Relaxed surfaces of LuRu2P2 (I4/mmm)

Miller indices refer to the conventional cell with roughly a = 4.0 Å, c = 9.4 Å. A slab's termination, or an adsorbate's site, needn't be the most stable one. Unless it was free, the lattice is the bulk crystal's, which may come from another functional.

A (001) slab (3 Lu, 6 P and 6 Ru atoms), relaxed in r2SCAN with the first 5 atoms held:
15
Lattice="4.0176 0 0 0 4.0176 0 0 0 28.1398" pbc="T T F"
Lu 2.009 2.009 12.305
P 0 0 13.462
Ru 2.009 0 14.648
Ru 0 2.009 14.648
P 2.009 2.009 15.834
Lu 0 0 7.907
P 2.009 2.009 8.649
Ru 2.009 0 9.951
Ru 0 2.009 9.951
P 0 0 11.186
Lu 0 0 16.96
P 2.009 2.009 18.165
Ru 2.009 0 19.258
Ru 0 2.009 19.258
P 0 0 20.402

A (001) slab (6 Lu, 12 P and 12 Ru atoms), relaxed in r2SCAN:
30
Lattice="5.6817 0 0 0 5.6817 0 0 0 29.2962" pbc="T T F"
Lu 0 0 8.017
P 2.841 0 8.704
P 0 2.841 8.702
Ru 1.433 1.432 9.968
Ru 4.249 1.432 9.968
Ru 1.433 4.25 9.968
Ru 4.249 4.25 9.968
P 0 0 11.092
P 2.841 2.841 11.179
Lu 2.841 0 12.34
Lu 0 2.841 12.322
P 0 0 13.44
P 2.841 2.841 13.472
Ru 1.413 1.42 14.648
Ru 4.269 1.42 14.648
Ru 1.413 4.261 14.648
Ru 4.269 4.261 14.648
P 2.841 0 15.824
P 0 2.841 15.856
Lu 0 0 16.974
Lu 2.841 2.841 16.956
P 2.841 0 18.117
P 0 2.841 18.204
Ru 1.433 1.409 19.328
Ru 4.249 1.409 19.328
Ru 1.433 4.273 19.328
Ru 4.249 4.273 19.328
P 0 0 20.594
P 2.841 2.841 20.592
Lu 0 2.841 21.28
